Relaxed structures: R-3m Sr3V2O8(0001) on P63/mmc MoSe2(0001)

1 cell of Sr3V2O8(0001) on 3 of MoSe2(0001), with [11-20] along [1-100]; the film is strained by +2.8% and +2.8% in the plane and −1.5% along its normal. The learned potential PET-MAD placed the film on the substrate, for up to three pairs of terminations. DFT then relaxed up to 6 Å on each side of the interface, with the rest of the substrate held and the rest of the film rigid, and the same atoms of each slab alone.

The interface (12 Mo, 24 O, 24 Se, 9 Sr and 6 V atoms), relaxed in r2SCAN+rVV10:
75
Lattice="0 5.733 0 -4.9649 -2.8665 0 0 0 57.6" pbc="T T F"
Se -4.96 0.955 6.875
Se -1.65 0.955 6.875
Se -3.305 3.822 6.875
Mo -4.962 -0.956 8.529
Mo -3.307 1.91 8.529
Mo -1.652 4.777 8.529
Se -4.963 0.954 10.178
Se -1.653 0.954 10.178
Se -3.308 3.821 10.178
Se -1.655 -0.956 13.463
Se -3.31 1.911 13.463
Se 0 1.911 13.463
Mo -3.31 -1.911 15.122
Mo -1.655 0.955 15.122
Mo 0 3.822 15.122
Se -1.655 -0.956 16.782
Se -3.31 1.911 16.782
Se 0 1.911 16.782
Se -3.31 -1.911 20.026
Se -1.655 0.955 20.026
Se 0 3.822 20.026
Mo -1.655 -0.956 21.685
Mo -3.31 1.911 21.685
Mo 0 1.911 21.685
Se -3.31 -1.911 23.345
Se -1.655 0.955 23.345
Se 0 3.822 23.345
Se -4.95 -0.953 26.581
Se -3.295 1.916 26.581
Se -1.643 4.782 26.58
Mo -4.952 0.96 28.232
Mo -1.64 0.959 28.239
Mo -3.294 3.827 28.24
Se -4.951 -0.959 29.893
Se -1.646 -0.946 29.897
Se -3.288 1.918 29.889
Sr -4.857 0.946 32.691
O -2.138 2.677 32.879
O -4.811 -2.304 33.108
O -2.781 -0.353 33.298
V -3.218 3.758 33.653
O -0.066 3.44 34.941
Sr -1.58 1.134 35.045
O -3.151 3.389 35.314
V -4.933 0.816 36.609
O -3.295 0.995 37.093
O -0.909 5.042 37.069
O -0.608 2.217 37.234
Sr -3.28 3.687 37.729
Sr -1.625 0.82 39.067
O -3.978 -0.507 39.693
O -4.26 2.311 39.697
O -1.596 3.526 39.692
V -4.934 0.82 40.248
O -1.627 0.821 41.471
Sr -3.277 3.69 41.704
O -4.936 0.816 41.936
V -1.624 0.821 43.159
O -4.961 -1.884 43.711
O -2.295 -0.672 43.713
O -2.579 2.149 43.714
Sr -4.935 0.821 44.341
Sr -3.28 3.686 45.679
O -3.214 0.664 46.175
O -0.892 2.297 46.347
O -0.675 5.209 46.314
V -1.626 0.817 46.807
O -3.462 3.393 48.08
Sr -4.643 0.955 48.372
O -1.878 0.77 48.477
V -3.188 3.664 49.738
O -1.57 4.098 50.106
O -4.28 -0.851 50.254
O -3.592 2.195 50.517
Sr -1.475 0.812 50.725

The strained slab of R-3m Sr3V2O8(0001) alone (24 O, 9 Sr and 6 V atoms), relaxed in r2SCAN+rVV10:
39
Lattice="0 5.733 0 -4.9649 -2.8665 0 0 0 32" pbc="T T F"
Sr -4.845 0.937 6.984
O -2.127 2.676 7.177
O -4.803 -2.324 7.418
O -2.786 -0.357 7.593
V -3.209 3.751 7.955
O -0.057 3.454 9.226
Sr -1.577 1.13 9.343
O -3.134 3.386 9.616
V -4.928 0.82 10.898
O -3.289 0.984 11.385
O -0.892 5.053 11.361
O -0.612 2.224 11.521
Sr -3.277 3.69 12.025
Sr -1.622 0.823 13.363
O -3.975 -0.504 13.989
O -4.257 2.314 13.993
O -1.593 3.529 13.988
V -4.931 0.823 14.544
O -1.624 0.824 15.767
Sr -3.274 3.693 16
O -4.933 0.819 16.232
V -1.621 0.824 17.455
O -4.958 -1.881 18.007
O -2.292 -0.669 18.009
O -2.576 2.152 18.01
Sr -4.932 0.824 18.637
Sr -3.277 3.689 19.976
O -3.211 0.667 20.471
O -0.889 2.3 20.643
O -0.672 5.212 20.61
V -1.623 0.82 21.103
O -3.459 3.396 22.376
Sr -4.64 0.958 22.668
O -1.875 0.773 22.773
V -3.185 3.667 24.034
O -1.567 4.101 24.402
O -4.277 -0.848 24.55
O -3.589 2.198 24.813
Sr -1.472 0.815 25.021
